Relaxed structures from a DFT study of a Si dangling bond (backed by two C and one N) near the interface of nitrided SiO2 on 4H-SiC(11-20)

They can include metastable forms and reference structures, such as a clean host or a free molecule. Learned potentials proposed many of the starting structures, and made any amorphous part.

A reaction's end (C68H5N12O60Si107, charge -1), relaxed in r2SCAN:
252
Lattice="10.6618 0 0 0 10.0772 0 0.2082 1.0451 27.3764" pbc="T T T"
H 9.778 3.526 0.328
Si 2.62 0.17 0.612
C 2.722 2.119 0.598
Si 0.859 2.9 0.602
Si 9.942 5.147 0.634
Si 8.011 0.383 0.743
Si 6.209 7.802 0.71
C 6.299 9.673 0.712
Si 6.257 2.834 0.798
N 0.974 4.654 0.85
Si 4.598 5.27 0.798
Si 0.902 7.788 0.788
N 7.823 2.116 0.935
N 6.222 4.589 0.916
N 4.634 7.025 0.908
N 10.014 7.057 0.924
N 1.001 9.572 0.863
C 0.048 2.103 2.144
Si 8.934 2.79 2.137
C 3.62 9.645 2.136
Si 0.075 0.221 2.17
Si 5.374 0.253 2.207
Si 3.578 2.73 2.208
C 3.604 4.63 2.247
C 8.919 4.672 2.201
Si 1.845 5.267 2.209
Si 7.173 5.273 2.22
C 1.888 7.144 2.237
C 7.206 7.157 2.157
Si 3.65 7.743 2.211
Si 9.002 7.749 2.162
C 8.966 9.671 2.159
C 5.345 2.134 2.266
Si 2.72 0.208 3.713
Si 8.077 0.239 3.728
C 2.697 2.107 3.743
C 8.074 2.137 3.748
Si 0.921 2.739 3.714
Si 9.823 5.281 3.738
Si 6.306 7.787 3.731
C 6.291 9.679 3.736
Si 6.285 2.753 3.767
C 0.94 4.634 3.755
C 6.287 4.648 3.781
Si 4.505 5.261 3.775
C 4.526 7.164 3.775
C 9.839 7.177 3.769
Si 0.963 7.782 3.758
C 0.942 9.673 3.751
Si 0.064 0.231 5.281
Si 5.399 0.229 5.272
C 0.055 2.124 5.282
C 5.386 2.124 5.3
Si 3.604 2.741 5.277
Si 8.943 2.751 5.28
C 3.607 4.631 5.305
C 8.947 4.641 5.296
Si 1.829 5.261 5.285
Si 7.174 5.272 5.296
C 1.848 7.159 5.3
C 7.182 7.168 5.284
Si 3.625 7.786 5.291
Si 8.957 7.792 5.287
C 3.619 9.675 5.274
C 8.949 9.68 5.285
C 2.72 2.124 6.831
C 8.053 2.129 6.835
Si 0.943 2.748 6.815
Si 6.276 2.752 6.825
C 0.946 4.637 6.834
C 6.279 4.642 6.839
Si 4.501 5.268 6.829
Si 9.835 5.27 6.823
C 4.51 7.164 6.838
C 9.841 7.166 6.834
Si 0.956 7.787 6.823
Si 6.287 7.79 6.813
C 0.951 9.677 6.835
C 6.282 9.678 6.82
Si 2.726 10.308 6.814
Si 8.06 10.313 6.816
Si 5.392 10.313 8.349
C 5.384 2.13 8.364
C 10.718 2.126 8.366
Si 3.608 2.751 8.366
Si 8.941 2.751 8.367
C 3.611 4.641 8.372
C 8.944 4.639 8.371
Si 1.835 5.27 8.36
Si 7.169 5.274 8.363
C 1.845 7.165 8.364
C 7.176 7.168 8.355
Si 3.62 7.791 8.365
Si 8.953 7.791 8.357
C 3.615 9.681 8.366
C 8.948 9.68 8.365
Si 0.063 10.31 8.37
C 2.716 2.129 9.92
C 8.047 2.13 9.916
Si 0.936 2.748 9.903
Si 6.27 2.757 9.892
C 0.943 4.637 9.904
C 6.277 4.646 9.906
Si 4.503 5.275 9.899
Si 9.828 5.268 9.901
C 4.515 7.172 9.911
C 9.845 7.165 9.897
Si 0.961 7.788 9.893
Si 6.292 7.795 9.885
C 0.952 9.678 9.928
C 6.283 9.683 9.886
Si 2.728 10.31 9.908
Si 8.061 10.313 9.898
C 5.386 2.143 11.429
C 10.708 2.124 11.446
C 3.623 4.653 11.441
Si 1.837 5.263 11.429
Si 7.155 5.281 11.437
C 1.855 7.17 11.421
C 7.183 7.178 11.421
Si 3.636 7.795 11.449
Si 8.971 7.795 11.426
C 8.945 9.687 11.446
Si 5.403 10.319 11.412
Si 8.923 2.742 11.462
Si 3.596 2.76 11.457
C 8.928 4.636 11.451
C 3.615 9.692 11.461
Si 10.722 10.304 11.475
C 2.669 2.142 13.045
C 8.022 2.122 13.045
Si 0.894 2.719 13.01
Si 6.253 2.768 12.981
C 0.935 4.622 12.98
C 6.269 4.658 13.02
Si 4.485 5.287 12.998
Si 9.848 5.28 12.957
C 4.558 7.169 13.021
C 9.894 7.167 12.962
Si 1.001 7.785 12.974
Si 6.324 7.794 12.975
C 6.297 9.689 12.955
Si 2.709 10.334 13.005
Si 8.074 10.295 13.009
C 0.955 9.674 13.082
N 2.018 7.104 14.246
N 10.578 2.004 14.328
N 5.226 2.142 14.262
N 3.495 4.625 14.317
N 7.327 7.136 14.279
Si 1.885 5.369 14.411
Si 8.941 7.815 14.436
N 9.013 9.577 14.351
Si 5.35 10.455 14.369
Si 8.993 2.763 14.537
Si 3.644 2.872 14.471
C 9 4.666 14.544
Si 7.244 5.377 14.463
Si 3.595 7.82 14.481
C 3.654 9.686 14.485
Si 10.601 10.329 14.562
H 3.145 10.041 15.391
O 6.353 10.118 15.58
O 0.92 5.152 15.731
H 8.417 2.272 15.808
O 6.464 4.927 15.809
O 9.647 7.109 15.751
Si 9.979 5.496 15.911
O 4.189 7.329 15.914
O 3.144 2.528 16.004
O 0.439 9.905 16.084
O 4.155 4.693 17.129
Si 5.74 5.054 17.228
Si 6.407 10.033 17.161
Si 3.331 3.333 17.416
O 9.527 5.043 17.398
Si 4.652 7.604 17.434
O 5.163 9.123 17.635
O 7.803 9.385 17.58
Si 0.538 9.989 17.715
O 6.401 1.431 17.767
O 5.851 6.569 17.765
O 0.406 1.462 18.124
O 1.899 3.599 18.087
O 1.964 9.441 18.245
O 6.403 4.008 18.256
O 4.213 2.516 18.514
O 3.442 7.349 18.473
O 10.09 9.172 18.585
Si 5.821 2.575 18.719
Si 0.946 2.68 19.022
Si 9.863 5.032 18.977
Si 8.533 9.31 19.013
O 0.42 6.064 19.282
Si 2.747 8.526 19.336
O 10.316 3.552 19.444
O 7.877 8.039 19.759
O 8.604 5.506 19.887
O 8.264 10.606 19.959
O 3.929 9.355 20.051
O 6.298 2.337 20.225
O 1.809 2.182 20.287
O 1.777 7.921 20.482
Si 0.646 6.8 20.716
Si 8.415 6.885 20.743
Si 7.198 1.22 20.979
O 9.886 7.426 21.191
Si 4.544 9.807 21.474
O 6.135 10.157 21.453
O 3.75 1.081 21.835
Si 2.343 1.86 21.768
O 1.016 5.708 21.855
O 7.425 6.663 21.985
O 8.032 1.992 22.134
O 1.178 0.973 22.469
O 4.253 8.606 22.512
O 2.631 3.194 22.64
O 9.662 4.139 22.636
O 6.981 4.262 22.914
Si 8.301 3.317 23.047
Si 10.824 5.187 23.142
Si 6.816 5.842 23.263
O 5.28 6.349 23.523
Si 4.887 7.915 23.831
O 10.163 6.439 23.882
O 6.309 8.617 24.051
Si 0.983 10.866 24.071
Si 2.292 3.424 24.214
O 1.182 4.585 24.23
O 10.082 10.797 24.393
O 8.545 2.848 24.582
O 7.684 6.061 24.61
O 1.834 9.598 24.552
O 1.623 2.079 24.804
O 8.831 8.369 24.875
Si 9.088 6.781 25.028
O 7.5 10.602 25.008
O 3.572 3.763 25.115
O 3.939 8.224 25.109
Si 8.854 1.385 25.198
Si 7.383 9.007 25.167
Si 2.801 9.177 25.785
O 9.537 6.347 26.481
O 6.93 8.426 26.6
O 3.371 10.49 26.611
H 0.656 3.439 26.658
Si 4.021 3.978 26.66
O 9.153 1.319 26.775
O 5.587 3.465 26.84
O 1.879 8.345 26.807
O 4.121 5.611 26.865
H 5.967 11.071 27.201

A reaction's end (C68H5N12O60Si107, charge -1), relaxed in r2SCAN:
252
Lattice="10.6618 0 0 0 10.0772 0 0.2082 1.0451 27.3764" pbc="T T T"
Si 0.799 2.848 0.405
Si 2.631 0.19 0.612
C 2.734 2.108 0.585
Si 8.009 0.385 0.75
Si 9.969 5.395 0.677
Si 6.191 7.808 0.717
C 6.294 9.677 0.718
Si 6.255 2.832 0.808
Si 4.577 5.267 0.791
Si 0.933 7.847 0.79
N 6.202 4.59 0.915
N 0.869 4.68 0.855
N 4.62 7.025 0.912
N 10.004 7.153 0.914
N 1.006 9.604 0.868
N 7.83 2.11 0.979
C 8.929 4.66 2.121
C 3.615 9.649 2.143
Si 0.071 0.255 2.179
Si 5.366 0.262 2.213
C 0.029 2.119 2.165
Si 3.554 2.728 2.193
Si 8.927 2.761 2.192
C 3.573 4.631 2.231
Si 1.803 5.255 2.192
Si 7.164 5.272 2.202
C 1.875 7.149 2.235
C 7.2 7.162 2.158
Si 3.64 7.747 2.215
Si 8.977 7.796 2.189
C 8.959 9.688 2.173
C 5.335 2.141 2.274
Si 2.713 0.212 3.715
Si 8.068 0.248 3.74
C 2.686 2.108 3.74
Si 0.906 2.739 3.704
Si 9.821 5.273 3.72
Si 6.295 7.792 3.735
C 6.284 9.684 3.741
C 8.058 2.148 3.777
Si 6.269 2.759 3.774
C 0.93 4.635 3.757
C 6.28 4.654 3.771
Si 4.487 5.263 3.761
C 4.516 7.166 3.775
C 9.828 7.175 3.761
Si 0.957 7.789 3.757
C 0.935 9.678 3.754
Si 0.059 0.24 5.285
Si 5.391 0.234 5.276
C 0.05 2.131 5.296
C 5.375 2.128 5.305
Si 3.592 2.742 5.273
Si 8.941 2.755 5.298
C 3.6 4.633 5.299
C 8.937 4.646 5.282
Si 1.821 5.263 5.282
Si 7.163 5.277 5.291
C 1.839 7.162 5.299
C 7.174 7.172 5.284
Si 3.617 7.79 5.292
Si 8.949 7.795 5.287
C 3.612 9.678 5.276
C 8.944 9.683 5.289
C 2.714 2.128 6.832
C 8.045 2.133 6.844
Si 0.937 2.752 6.821
Si 6.268 2.756 6.828
C 0.94 4.641 6.833
C 6.272 4.645 6.836
Si 4.494 5.271 6.825
Si 9.829 5.275 6.816
C 4.503 7.168 6.837
C 9.835 7.17 6.831
Si 0.95 7.792 6.823
Si 6.279 7.795 6.814
C 0.946 9.68 6.837
C 6.276 9.682 6.822
Si 2.72 10.312 6.816
Si 8.054 10.316 6.821
C 5.379 2.133 8.367
C 10.713 2.129 8.373
Si 3.602 2.755 8.366
Si 8.936 2.754 8.372
C 3.606 4.644 8.37
C 8.938 4.643 8.365
Si 1.829 5.274 8.359
Si 7.164 5.278 8.36
C 1.84 7.169 8.363
C 7.171 7.171 8.355
Si 3.615 7.795 8.365
Si 8.947 7.794 8.357
C 3.61 9.685 8.368
C 8.944 9.683 8.368
Si 5.387 10.316 8.351
Si 10.72 10.314 8.373
C 2.711 2.132 9.921
C 8.042 2.133 9.92
Si 0.931 2.751 9.906
Si 6.266 2.76 9.894
C 0.939 4.64 9.903
C 6.274 4.649 9.904
Si 4.499 5.278 9.896
Si 9.824 5.272 9.899
C 4.511 7.175 9.91
C 9.841 7.168 9.896
Si 0.957 7.792 9.893
Si 6.288 7.798 9.885
C 0.948 9.681 9.93
C 6.279 9.686 9.886
Si 2.724 10.313 9.909
Si 8.057 10.316 9.901
C 5.382 2.146 11.43
C 10.704 2.127 11.449
C 3.62 4.655 11.44
Si 1.834 5.266 11.428
Si 7.152 5.284 11.436
C 1.852 7.173 11.421
C 7.18 7.181 11.42
Si 3.632 7.798 11.449
Si 8.967 7.797 11.426
C 8.942 9.689 11.448
Si 5.4 10.321 11.412
Si 8.92 2.744 11.465
Si 3.593 2.763 11.456
C 8.925 4.639 11.45
C 3.612 9.694 11.461
Si 10.719 10.307 11.476
C 2.666 2.144 13.043
C 8.019 2.124 13.048
Si 0.891 2.721 13.012
Si 6.251 2.77 12.982
C 0.933 4.625 12.979
C 6.268 4.66 13.019
Si 4.483 5.289 12.996
Si 9.846 5.282 12.956
C 4.556 7.171 13.02
C 9.891 7.169 12.962
Si 0.999 7.788 12.974
Si 6.322 7.797 12.975
C 6.294 9.692 12.953
Si 2.707 10.336 13.005
Si 8.072 10.297 13.012
C 0.953 9.676 13.082
N 2.017 7.107 14.245
N 10.576 2.006 14.331
N 5.223 2.143 14.264
N 3.495 4.627 14.315
N 7.326 7.139 14.279
Si 1.885 5.371 14.409
Si 8.94 7.816 14.438
N 9.013 9.579 14.354
Si 5.346 10.456 14.367
Si 8.992 2.765 14.539
Si 3.641 2.874 14.468
C 8.999 4.668 14.545
Si 7.243 5.38 14.462
Si 3.593 7.822 14.481
C 3.651 9.688 14.484
Si 10.602 10.33 14.564
H 3.142 10.043 15.391
O 6.351 10.113 15.575
O 0.923 5.153 15.729
H 8.415 2.275 15.811
O 6.46 4.931 15.806
O 9.647 7.109 15.751
Si 9.982 5.497 15.911
O 4.189 7.33 15.912
O 3.134 2.528 15.997
O 0.451 9.906 16.082
O 4.152 4.689 17.127
Si 5.736 5.052 17.225
Si 6.413 10.024 17.154
Si 3.329 3.328 17.412
O 9.545 5.04 17.4
Si 4.649 7.603 17.434
O 5.167 9.12 17.635
O 7.81 9.369 17.56
Si 0.55 9.989 17.713
O 6.416 1.423 17.758
O 5.845 6.565 17.768
O 0.404 1.46 18.126
O 1.903 3.592 18.093
O 6.402 4.002 18.247
O 1.982 9.46 18.254
O 4.216 2.5 18.496
O 3.435 7.352 18.468
O 10.102 9.16 18.571
Si 5.823 2.565 18.705
Si 0.953 2.671 19.029
Si 9.879 5.025 18.98
Si 8.543 9.298 18.992
O 0.434 6.057 19.299
Si 2.757 8.532 19.34
O 10.326 3.546 19.453
O 7.891 8.029 19.744
O 8.611 5.496 19.875
O 8.267 10.598 19.928
O 3.956 9.329 20.067
O 6.293 2.327 20.212
O 1.818 2.165 20.289
O 1.771 7.941 20.48
Si 0.655 6.809 20.725
Si 8.42 6.873 20.729
Si 7.213 1.219 20.955
O 9.885 7.412 21.201
Si 4.57 9.796 21.486
O 6.159 10.16 21.459
O 3.759 1.063 21.835
Si 2.353 1.843 21.772
O 1.053 5.747 21.88
O 7.416 6.642 21.956
O 8.076 2.01 22.071
O 1.186 0.957 22.473
O 4.301 8.604 22.54
O 2.643 3.173 22.645
O 9.688 4.187 22.612
Si 8.36 3.308 23.014
O 7.029 4.248 22.956
Si 0.2 5.202 23.157
Si 6.847 5.837 23.258
O 5.31 6.331 23.539
Si 4.939 7.902 23.851
O 10.223 6.439 23.951
O 6.383 8.573 24.051
Si 1.033 10.831 24.077
Si 2.306 3.402 24.224
O 1.212 4.572 24.226
O 10.15 10.687 24.449
O 8.67 2.767 24.503
O 1.935 9.583 24.52
O 7.728 6.115 24.581
O 1.641 2.056 24.811
O 8.898 8.343 25.023
O 7.552 10.567 24.992
O 3.601 3.737 25.106
Si 9.136 6.749 25.091
O 4.009 8.22 25.144
Si 8.918 1.332 25.194
Si 7.425 8.978 25.194
Si 2.853 9.175 25.791
H 7.555 4.484 25.992
H 8.148 4.227 26.341
O 9.546 6.225 26.555
O 6.908 8.42 26.613
O 3.395 10.49 26.625
Si 4.022 3.961 26.658
O 9.144 1.313 26.783
O 1.878 8.376 26.801
O 5.581 3.444 26.86
O 4.115 5.599 26.855
H 5.965 11.076 27.205

A reaction's end (C68H5N12O60Si107, charge -1), relaxed in r2SCAN:
252
Lattice="10.6618 0 0 0 10.0772 0 0.2082 1.0451 27.3764" pbc="T T T"
Si 2.525 0.201 0.341
Si 8.006 0.386 0.732
C 2.755 2.213 0.652
Si 0.986 2.884 0.665
Si 9.943 5.372 0.69
Si 6.179 7.816 0.732
C 6.294 9.687 0.713
Si 6.262 2.843 0.794
Si 4.59 5.281 0.796
Si 0.906 7.82 0.764
N 7.854 2.139 0.91
N 0.868 4.648 0.873
N 6.216 4.596 0.91
N 4.632 7.016 0.942
N 9.979 7.111 0.911
N 0.954 9.535 0.902
C 0.04 2.116 2.144
C 8.927 4.655 2.133
C 3.585 9.675 2.106
Si 0.074 0.216 2.178
Si 5.332 0.259 2.196
Si 3.59 2.765 2.233
Si 8.914 2.764 2.179
C 3.591 4.656 2.249
Si 1.824 5.275 2.213
Si 7.16 5.281 2.208
C 1.868 7.143 2.215
C 7.196 7.169 2.17
Si 3.629 7.787 2.196
Si 8.968 7.794 2.188
C 8.948 9.696 2.171
C 5.352 2.148 2.265
Si 2.72 0.218 3.68
Si 8.056 0.245 3.736
Si 0.919 2.745 3.726
Si 9.821 5.28 3.727
Si 0.957 7.797 3.746
Si 6.285 7.805 3.739
C 6.275 9.695 3.736
C 2.693 2.122 3.751
C 8.062 2.149 3.761
Si 6.27 2.766 3.77
C 0.932 4.641 3.76
C 6.281 4.663 3.774
Si 4.492 5.293 3.771
C 4.507 7.188 3.775
C 9.827 7.182 3.758
C 0.934 9.687 3.761
Si 0.059 0.239 5.287
Si 5.385 0.239 5.272
C 0.047 2.133 5.29
C 5.378 2.136 5.302
Si 3.595 2.752 5.282
Si 8.938 2.761 5.292
C 3.602 4.644 5.303
C 8.937 4.651 5.283
Si 1.825 5.275 5.288
Si 7.162 5.286 5.294
C 1.837 7.172 5.293
C 7.171 7.18 5.287
Si 3.616 7.806 5.29
Si 8.946 7.802 5.287
C 3.605 9.692 5.272
C 8.94 9.69 5.287
C 2.714 2.136 6.836
C 8.045 2.139 6.838
Si 0.938 2.758 6.821
Si 6.267 2.763 6.827
C 0.94 4.647 6.834
C 6.272 4.652 6.838
Si 4.493 5.281 6.829
Si 9.829 5.282 6.818
C 4.501 7.177 6.838
C 9.834 7.176 6.83
Si 0.949 7.799 6.821
Si 6.277 7.802 6.816
C 0.944 9.687 6.84
C 6.273 9.69 6.821
Si 2.72 10.319 6.812
Si 8.051 10.32 6.819
C 5.379 2.139 8.366
C 10.712 2.135 8.37
Si 3.602 2.761 8.369
Si 8.935 2.759 8.37
C 8.938 4.649 8.366
C 3.605 4.65 8.373
Si 1.829 5.28 8.362
Si 7.163 5.284 8.362
C 1.838 7.175 8.362
C 7.17 7.177 8.356
Si 3.614 7.802 8.366
Si 8.946 7.799 8.357
C 3.608 9.691 8.368
C 8.942 9.688 8.367
Si 5.385 10.322 8.35
Si 10.719 10.318 8.374
C 2.711 2.137 9.923
C 8.042 2.137 9.918
Si 0.931 2.755 9.906
Si 6.265 2.765 9.894
C 0.938 4.645 9.905
C 6.273 4.654 9.906
Si 4.498 5.283 9.9
Si 9.824 5.276 9.901
C 4.51 7.18 9.911
C 9.84 7.172 9.896
Si 0.956 7.796 9.893
Si 6.287 7.803 9.887
C 0.947 9.686 9.931
C 6.278 9.691 9.887
Si 2.723 10.318 9.91
Si 8.056 10.32 9.901
C 5.382 2.15 11.43
C 10.705 2.131 11.449
C 3.62 4.659 11.443
Si 1.834 5.269 11.431
Si 7.152 5.288 11.439
C 1.851 7.177 11.422
C 7.18 7.184 11.422
Si 3.632 7.801 11.45
Si 8.967 7.801 11.427
C 8.942 9.693 11.448
Si 5.399 10.325 11.414
Si 8.92 2.748 11.464
Si 3.593 2.766 11.459
C 8.925 4.642 11.452
C 3.612 9.698 11.463
Si 10.719 10.31 11.478
C 2.667 2.146 13.047
C 8.02 2.127 13.047
Si 0.891 2.724 13.013
Si 6.251 2.773 12.982
C 0.933 4.628 12.982
C 6.267 4.663 13.022
Si 4.482 5.291 13
Si 9.846 5.285 12.96
C 4.556 7.174 13.019
C 9.891 7.172 12.964
Si 0.999 7.79 12.977
Si 6.322 7.799 12.976
C 6.294 9.694 12.955
Si 2.708 10.338 13.009
Si 8.072 10.299 13.013
C 0.953 9.679 13.085
N 2.017 7.108 14.248
N 10.575 2.009 14.33
N 5.226 2.146 14.262
N 3.494 4.628 14.32
N 7.325 7.141 14.282
Si 1.883 5.372 14.415
Si 8.939 7.818 14.441
N 9.013 9.581 14.355
Si 5.35 10.459 14.371
Si 8.991 2.767 14.54
Si 3.644 2.875 14.472
C 8.999 4.67 14.548
Si 7.243 5.381 14.467
Si 3.595 7.822 14.48
C 3.654 9.688 14.488
Si 10.601 10.334 14.566
H 3.145 10.042 15.395
O 6.362 10.128 15.576
O 0.919 5.155 15.735
H 8.414 2.276 15.81
O 6.47 4.928 15.816
O 9.643 7.109 15.755
Si 9.978 5.497 15.919
O 4.2 7.318 15.904
O 3.152 2.518 16.003
O 0.446 9.914 16.086
O 4.166 4.676 17.137
Si 5.748 5.045 17.237
Si 6.422 10.019 17.155
Si 3.35 3.311 17.421
O 9.536 5.04 17.41
Si 4.654 7.598 17.426
O 5.168 9.117 17.617
O 7.808 9.34 17.564
Si 0.543 9.992 17.718
O 6.44 1.412 17.774
O 5.847 6.561 17.775
O 0.377 1.459 18.143
O 1.919 3.571 18.092
O 1.984 9.48 18.249
O 6.418 3.997 18.261
O 4.242 2.49 18.507
O 3.431 7.36 18.452
O 10.103 9.139 18.566
Si 5.849 2.556 18.722
Si 0.965 2.663 19.035
Si 9.893 5.039 18.988
Si 8.543 9.27 18.995
O 0.431 6.102 19.265
Si 2.77 8.549 19.325
O 10.363 3.569 19.469
O 7.876 8.009 19.757
O 8.644 5.497 19.922
O 8.281 10.573 19.927
O 3.981 9.337 20.042
O 6.328 2.314 20.227
O 1.841 2.136 20.278
O 1.79 7.963 20.471
Si 0.654 6.849 20.693
Si 8.44 6.883 20.762
Si 7.239 1.193 20.966
O 9.899 7.476 21.182
Si 4.59 9.765 21.478
O 6.179 10.138 21.468
O 3.778 1.025 21.849
Si 2.372 1.807 21.763
O 1.012 5.76 21.831
O 7.496 6.642 22.038
O 8.126 1.952 22.087
O 1.205 0.902 22.441
O 4.326 8.532 22.484
O 2.679 3.156 22.612
O 9.786 4.078 22.672
O 7.094 4.205 22.888
Si 8.409 3.254 23.029
Si 0.224 5.209 23.141
Si 6.87 5.768 23.274
O 5.317 6.241 23.486
Si 4.899 7.801 23.812
O 10.136 6.376 23.935
O 6.322 8.488 24.099
Si 0.992 10.875 24.052
Si 2.296 3.46 24.165
O 1.374 4.771 24.175
O 10.114 10.607 24.417
O 8.623 2.733 24.549
O 1.314 2.272 24.613
O 2.021 9.774 24.59
O 7.68 5.946 24.671
O 3.88 8.043 25.043
O 8.839 8.232 25.041
O 7.539 10.493 24.981
O 3.553 3.652 25.147
Si 9.082 6.641 25.119
Si 8.897 1.269 25.181
Si 7.387 8.91 25.21
Si 2.873 9.093 25.797
H 2.105 1.681 26.462
O 9.548 6.103 26.57
O 6.896 8.39 26.646
Si 4.021 3.995 26.667
O 1.78 8.335 26.738
O 9.145 1.275 26.769
O 5.587 3.475 26.842
H 0.469 3.606 26.796
O 4.132 5.633 26.841
O 3.633 10.154 26.765
H 5.955 11.061 27.199
